Relaxed surfaces of Dy6HgSi2 (Immm)

Miller indices refer to the conventional cell with roughly a = 9.6 Å, b = 9.6 Å, c = 10.2 Å. A slab's termination, or an adsorbate's site, needn't be the most stable one. Unless it was free, the lattice is the bulk crystal's, which may come from another functional.

A (100) slab with H added as an adsorbate (24 Dy, 1 H, 4 Hg and 8 Si atoms), relaxed in RPBE with the first 22 atoms held:
37
Lattice="9.6879 0 0 0 10.315 0 0 0 24.5903" pbc="T T F"
Dy 1.773 0 6.706
Dy 7.915 0 6.706
Dy 0 3.247 6.756
Dy 0 7.068 6.756
Dy 2.906 2.707 8.509
Dy 6.781 2.707 8.509
Dy 2.906 7.608 8.509
Dy 6.781 7.608 8.509
Hg 4.844 0 8.657
Si 0 1.21 8.709
Si 1.248 5.158 8.716
Si 8.44 5.158 8.716
Si 0 9.105 8.709
Hg 4.844 5.158 8.784
Dy 0 3.271 10.668
Dy 0 7.044 10.668
Dy 1.815 0 10.768
Dy 7.873 0 10.768
Dy 3.029 5.158 11.322
Dy 6.659 5.158 11.322
Dy 4.844 1.886 11.422
Dy 4.844 8.429 11.422
Hg 9.665 0.02 13.302
Si 4.844 3.939 13.398
Hg 0.049 5.17 13.418
Si 4.848 6.36 13.362
Si 3.612 10.314 13.391
Si 6.109 10.313 13.395
Dy 1.944 2.46 13.574
Dy 7.752 2.507 13.581
Dy 7.757 7.836 13.585
Dy 1.933 7.886 13.572
Dy 4.846 1.899 15.353
Dy 3.082 5.211 15.41
Dy 4.839 8.29 15.361
Dy 6.542 5.205 15.457
H 4.804 6.212 16.467

A (100) slab with H added as an adsorbate (24 Dy, 1 H, 4 Hg and 8 Si atoms), relaxed in RPBE with the first 22 atoms held:
37
Lattice="9.6879 0 0 0 10.315 0 0 0 24.5903" pbc="T T F"
Dy 1.773 0 6.706
Dy 7.915 0 6.706
Dy 0 3.247 6.756
Dy 0 7.068 6.756
Dy 2.906 2.707 8.509
Dy 6.781 2.707 8.509
Dy 2.906 7.608 8.509
Dy 6.781 7.608 8.509
Hg 4.844 0 8.657
Si 0 1.21 8.709
Si 1.248 5.158 8.716
Si 8.44 5.158 8.716
Si 0 9.105 8.709
Hg 4.844 5.158 8.784
Dy 0 3.271 10.668
Dy 0 7.044 10.668
Dy 1.815 0 10.768
Dy 7.873 0 10.768
Dy 3.029 5.158 11.322
Dy 6.659 5.158 11.322
Dy 4.844 1.886 11.422
Dy 4.844 8.429 11.422
Hg 9.65 0.003 13.311
Si 6.137 0.002 13.392
Si 4.819 3.948 13.391
Hg 0.088 5.167 13.383
Si 4.797 6.379 13.381
Si 3.631 10.304 13.386
Dy 1.941 7.886 13.526
Dy 1.942 2.412 13.569
Dy 7.773 2.52 13.631
Dy 7.779 7.819 13.589
Dy 4.844 1.901 15.334
Dy 4.852 8.402 15.342
Dy 2.977 5.173 15.354
Dy 6.443 5.206 15.471
H 6.882 7.466 15.586

A (100) slab with H added as an adsorbate (24 Dy, 1 H, 4 Hg and 8 Si atoms), relaxed in RPBE with the first 22 atoms held:
37
Lattice="9.6879 0 0 0 10.315 0 0 0 24.5903" pbc="T T F"
Dy 1.773 0 6.706
Dy 7.915 0 6.706
Dy 0 3.247 6.756
Dy 0 7.068 6.756
Dy 2.906 2.707 8.509
Dy 6.781 2.707 8.509
Dy 2.906 7.608 8.509
Dy 6.781 7.608 8.509
Hg 4.844 0 8.657
Si 0 1.21 8.709
Si 1.248 5.158 8.716
Si 8.44 5.158 8.716
Si 0 9.105 8.709
Hg 4.844 5.158 8.784
Dy 0 3.271 10.668
Dy 0 7.044 10.668
Dy 1.815 0 10.768
Dy 7.873 0 10.768
Dy 3.029 5.158 11.322
Dy 6.659 5.158 11.322
Dy 4.844 1.886 11.422
Dy 4.844 8.429 11.422
Hg 0.001 0 13.294
Si 3.559 0 13.352
Si 6.115 0 13.356
Si 4.861 3.947 13.414
Si 4.861 6.368 13.414
Hg 9.677 5.158 13.468
Dy 1.935 2.486 13.57
Dy 7.748 2.478 13.573
Dy 1.935 7.829 13.57
Dy 7.748 7.837 13.573
Dy 4.84 1.776 15.388
Dy 3.061 5.158 15.389
Dy 6.651 5.158 15.399
Dy 4.84 8.539 15.388
H 4.823 0 16.678

A (100) slab with OH added as an adsorbate (24 Dy, 1 H, 4 Hg, 1 O and 8 Si atoms), relaxed in RPBE with the first 22 atoms held:
38
Lattice="9.6879 0 0 0 10.315 0 0 0 24.5903" pbc="T T F"
Dy 1.773 0 6.706
Dy 7.915 0 6.706
Dy 0 3.247 6.756
Dy 0 7.068 6.756
Dy 2.906 2.707 8.509
Dy 6.781 2.707 8.509
Dy 2.906 7.608 8.509
Dy 6.781 7.608 8.509
Hg 4.844 0 8.657
Si 0 1.21 8.709
Si 1.248 5.158 8.716
Si 8.44 5.158 8.716
Si 0 9.105 8.709
Hg 4.844 5.158 8.784
Dy 0 3.271 10.668
Dy 0 7.044 10.668
Dy 1.815 0 10.768
Dy 7.873 0 10.768
Dy 3.029 5.158 11.322
Dy 6.659 5.158 11.322
Dy 4.844 1.886 11.422
Dy 4.844 8.429 11.422
Si 3.576 0 13.344
Si 6.122 0 13.345
Hg 9.682 0 13.298
Si 4.843 3.949 13.413
Si 4.843 6.366 13.413
Hg 0.009 5.158 13.471
Dy 1.942 2.476 13.567
Dy 7.747 2.491 13.57
Dy 1.942 7.839 13.566
Dy 7.747 7.824 13.57
Dy 4.844 1.764 15.421
Dy 3.049 5.157 15.393
Dy 6.618 5.157 15.406
Dy 4.844 8.551 15.421
O 4.846 0 16.846
H 4.883 0 17.814

A (100) slab with OH added as an adsorbate (24 Dy, 1 H, 4 Hg, 1 O and 8 Si atoms), relaxed in RPBE with the first 22 atoms held:
38
Lattice="9.6879 0 0 0 10.315 0 0 0 24.5903" pbc="T T F"
Dy 1.773 0 6.706
Dy 7.915 0 6.706
Dy 0 3.247 6.756
Dy 0 7.068 6.756
Dy 2.906 2.707 8.509
Dy 6.781 2.707 8.509
Dy 2.906 7.608 8.509
Dy 6.781 7.608 8.509
Hg 4.844 0 8.657
Si 0 1.21 8.709
Si 1.248 5.158 8.716
Si 8.44 5.158 8.716
Si 0 9.105 8.709
Hg 4.844 5.158 8.784
Dy 0 3.271 10.668
Dy 0 7.044 10.668
Dy 1.815 0 10.768
Dy 7.873 0 10.768
Dy 3.029 5.158 11.322
Dy 6.659 5.158 11.322
Dy 4.844 1.886 11.422
Dy 4.844 8.429 11.422
Hg 9.677 0.023 13.296
Si 4.841 3.939 13.428
Si 4.845 6.366 13.364
Si 3.602 10.309 13.388
Si 6.103 10.308 13.39
Hg 0.015 5.17 13.462
Dy 1.936 2.457 13.584
Dy 7.757 2.481 13.587
Dy 1.923 7.886 13.553
Dy 7.766 7.86 13.562
Dy 4.847 1.85 15.335
Dy 4.84 8.341 15.339
Dy 3.063 5.223 15.401
Dy 6.589 5.219 15.426
O 4.82 6.117 16.707
H 4.813 6.093 17.681

A (101) slab (48 Dy, 8 Hg and 16 Si atoms), relaxed in r2SCAN+rVV10:
72
Lattice="8.4133 0 0 2.3362 15.6908 0 0 0 29.1949" pbc="T T F"
Hg 5.656 1.919 8.186
Dy 8.149 0.168 8.438
Si 7.405 6.467 8.502
Dy 5.035 8.098 8.508
Si 4.428 14.25 8.507
Dy 8.243 3.715 9.242
Dy 4.908 4.812 9.222
Dy 7.285 14.479 9.248
Dy 2.715 1.512 9.259
Dy 1.828 6.622 9.327
Dy 8.061 9.334 9.258
Dy 5.3 11.562 9.349
Dy 1.963 12.607 9.277
Hg 7.862 11.943 10.946
Dy 5.834 1.766 10.984
Hg 2.372 4.115 10.986
Dy 2.803 9.605 10.964
Si 0.399 1.33 11.081
Si 4.264 7.004 11.112
Si 5.758 9.17 11.116
Si 9.67 14.84 11.081
Dy 7.171 6.596 11.328
Dy 4.172 14.454 11.317
Dy 8.203 3.635 12.848
Dy 7.299 14.556 12.841
Dy 1.893 6.74 12.868
Dy 5.167 11.481 12.865
Dy 2.825 1.752 12.99
Dy 4.739 4.579 12.978
Dy 8.195 9.619 12.975
Dy 10.141 12.425 12.993
Dy 8.089 0.228 13.76
Si 5.741 1.829 13.812
Dy 5.05 8.063 13.772
Si 2.697 9.68 13.784
Hg 7.697 6.234 14.613
Hg 4.677 14.107 14.582
Si 4.298 2.821 15.383
Dy 1.95 4.422 15.435
Si 9.677 10.661 15.411
Dy 7.324 12.278 15.423
Dy 5.299 0.071 16.217
Dy 7.213 2.899 16.205
Dy 2.233 7.917 16.202
Dy 4.18 10.723 16.22
Dy 1.835 1.016 16.347
Dy 7.207 8.86 16.329
Dy 2.068 13.602 16.327
Dy 5.075 5.785 16.354
Dy 8.203 5.887 17.878
Dy 5.203 13.745 17.867
Si 1.226 3.321 18.114
Si 2.704 5.501 18.114
Si 6.617 11.171 18.079
Si 8.111 13.338 18.083
Hg 7.666 0.536 18.209
Dy 4.204 2.884 18.211
Hg 4.512 8.398 18.249
Dy 9.572 10.736 18.231
Dy 7.075 8.78 19.846
Dy 7.323 3.139 19.936
Dy 5.089 5.862 19.947
Dy 1.998 7.735 19.918
Dy 4.313 11.007 19.937
Dy 2.133 13.72 19.868
Dy 1.795 0.936 19.953
Dy 7.466 15.53 19.973
Si 7.946 6.092 20.687
Dy 7.339 12.244 20.687
Si 4.97 13.875 20.693
Dy 1.889 4.482 20.757
Hg 4.383 2.732 21.009

A (110) slab (48 Dy, 8 Hg and 16 Si atoms), relaxed in r2SCAN+rVV10:
72
Lattice="10.1147 0 0 0 13.4472 0 0 0 28.7872" pbc="T T F"
Hg 0 6.522 7.929
Hg 0 0.351 8.333
Dy 0 3.463 8.365
Dy 5.057 10.725 8.423
Dy 2.759 1.293 8.984
Dy 7.355 1.293 8.984
Dy 2.543 8.124 9.014
Dy 7.571 8.124 9.014
Dy 3.228 4.7 9.627
Dy 6.887 4.7 9.627
Dy 1.823 11.425 9.59
Dy 8.292 11.425 9.59
Si 0 9.132 10.075
Si 5.057 2.482 10.205
Dy 0 6.052 10.741
Dy 5.057 12.803 10.869
Si 1.199 3.32 11.037
Si 8.915 3.32 11.037
Si 3.866 10.054 11.022
Si 6.249 10.054 11.022
Dy 0 0.559 11.273
Dy 5.057 7.291 11.383
Si 5.057 4.276 11.937
Si 0 10.983 11.918
Dy 3.255 1.984 12.441
Dy 6.86 1.984 12.441
Dy 1.783 8.678 12.388
Dy 8.332 8.678 12.388
Dy 2.548 5.367 13.041
Dy 7.567 5.367 13.041
Dy 2.459 12.087 13.067
Dy 7.656 12.087 13.067
Dy 0 3.016 13.768
Dy 5.057 9.787 13.785
Hg 0 0.023 14.383
Hg 5.057 6.708 14.404
Hg 0 6.754 14.392
Hg 5.057 13.424 14.395
Dy 5.057 3.715 15.019
Dy 0 10.391 15.002
Dy 2.51 1.364 15.746
Dy 7.605 1.364 15.746
Dy 2.599 8.092 15.72
Dy 7.516 8.092 15.72
Dy 1.803 4.747 16.346
Dy 8.312 4.747 16.346
Dy 3.274 11.5 16.399
Dy 6.84 11.5 16.399
Si 0 2.455 16.85
Si 5.057 9.195 16.869
Dy 0 12.887 17.405
Dy 5.057 6.172 17.515
Si 3.858 3.411 17.751
Si 6.257 3.411 17.751
Si 1.192 10.124 17.765
Si 8.923 10.124 17.765
Dy 0 7.375 17.918
Dy 5.057 0.679 18.047
Si 0 4.249 18.582
Si 5.057 11.046 18.713
Dy 1.83 2.031 19.16
Dy 8.285 2.031 19.16
Dy 3.235 8.753 19.198
Dy 6.88 8.753 19.198
Dy 2.298 5.438 19.803
Dy 7.817 5.438 19.803
Dy 2.514 12.054 19.773
Dy 7.601 12.054 19.773
Dy 5.057 3.268 20.422
Dy 0 9.453 20.365
Hg 5.057 6.38 20.454
Hg 5.057 0.209 20.859

A (211) slab (36 Dy, 6 Hg and 12 Si atoms), relaxed in r2SCAN+rVV10 with the first 21 atoms held:
54
Lattice="8.4133 0 0 0.7053 13.8653 0 0 0 27.7704" pbc="T T F"
Dy 5.809 2.829 11.734
Hg 6.077 13.592 11.925
Dy 5.64 10.49 12.117
Dy 8.791 8.891 12.261
Si 5.01 5.829 12.386
Dy 0.513 1.934 12.973
Dy 7.921 5.376 13.018
Si 3.429 2.184 13.343
Dy 8.497 12.297 13.344
Dy 3.502 13.193 13.676
Hg 3.037 10.057 13.885
Dy 2.572 6.922 14.095
Si 1.94 4.066 14.428
Dy 5.99 7.818 14.427
Dy 5.861 0.874 14.752
Dy 4.856 4.316 14.798
Si 0.359 0.421 15.384
Dy 5.696 11.224 15.51
Dy 8.848 9.625 15.654
Hg 8.41 6.523 15.845
Dy 7.973 3.42 16.036
Dy 8.827 11.568 7.813
Dy 3.456 10.122 7.965
Si 2.796 12.939 8.539
Dy 6.64 8.982 9.047
Dy 5.644 12.402 9.142
Si 1.147 9.278 9.429
Dy 5.524 5.419 9.55
Dy 0.455 6.418 9.709
Dy 7.967 0.255 9.973
Hg 8.375 3.462 10.366
Dy 2.954 1.16 10.492
Si 8.018 11.207 10.546
Dy 3.552 7.949 10.803
Dy 2.502 11.441 10.94
Si 6.469 7.488 11.444
Dy 2.672 4.476 11.588
Dy 2.691 1.76 16.214
Si 8.021 12.624 16.324
Dy 3.577 8.664 16.861
Dy 2.518 12.11 16.851
Si 6.484 8.908 17.239
Dy 2.412 5.095 17.28
Hg 5.431 2.772 17.398
Dy 5.82 5.983 17.807
Dy 5.622 13.689 18.076
Dy 8.243 0.856 18.229
Si 4.986 10.803 18.357
Dy 0.451 7.709 18.642
Dy 7.913 11.147 18.739
Si 3.303 7.137 19.247
Hg 2.824 13.118 19.482
Dy 2.652 9.991 19.866
Dy 5.695 8.513 19.972
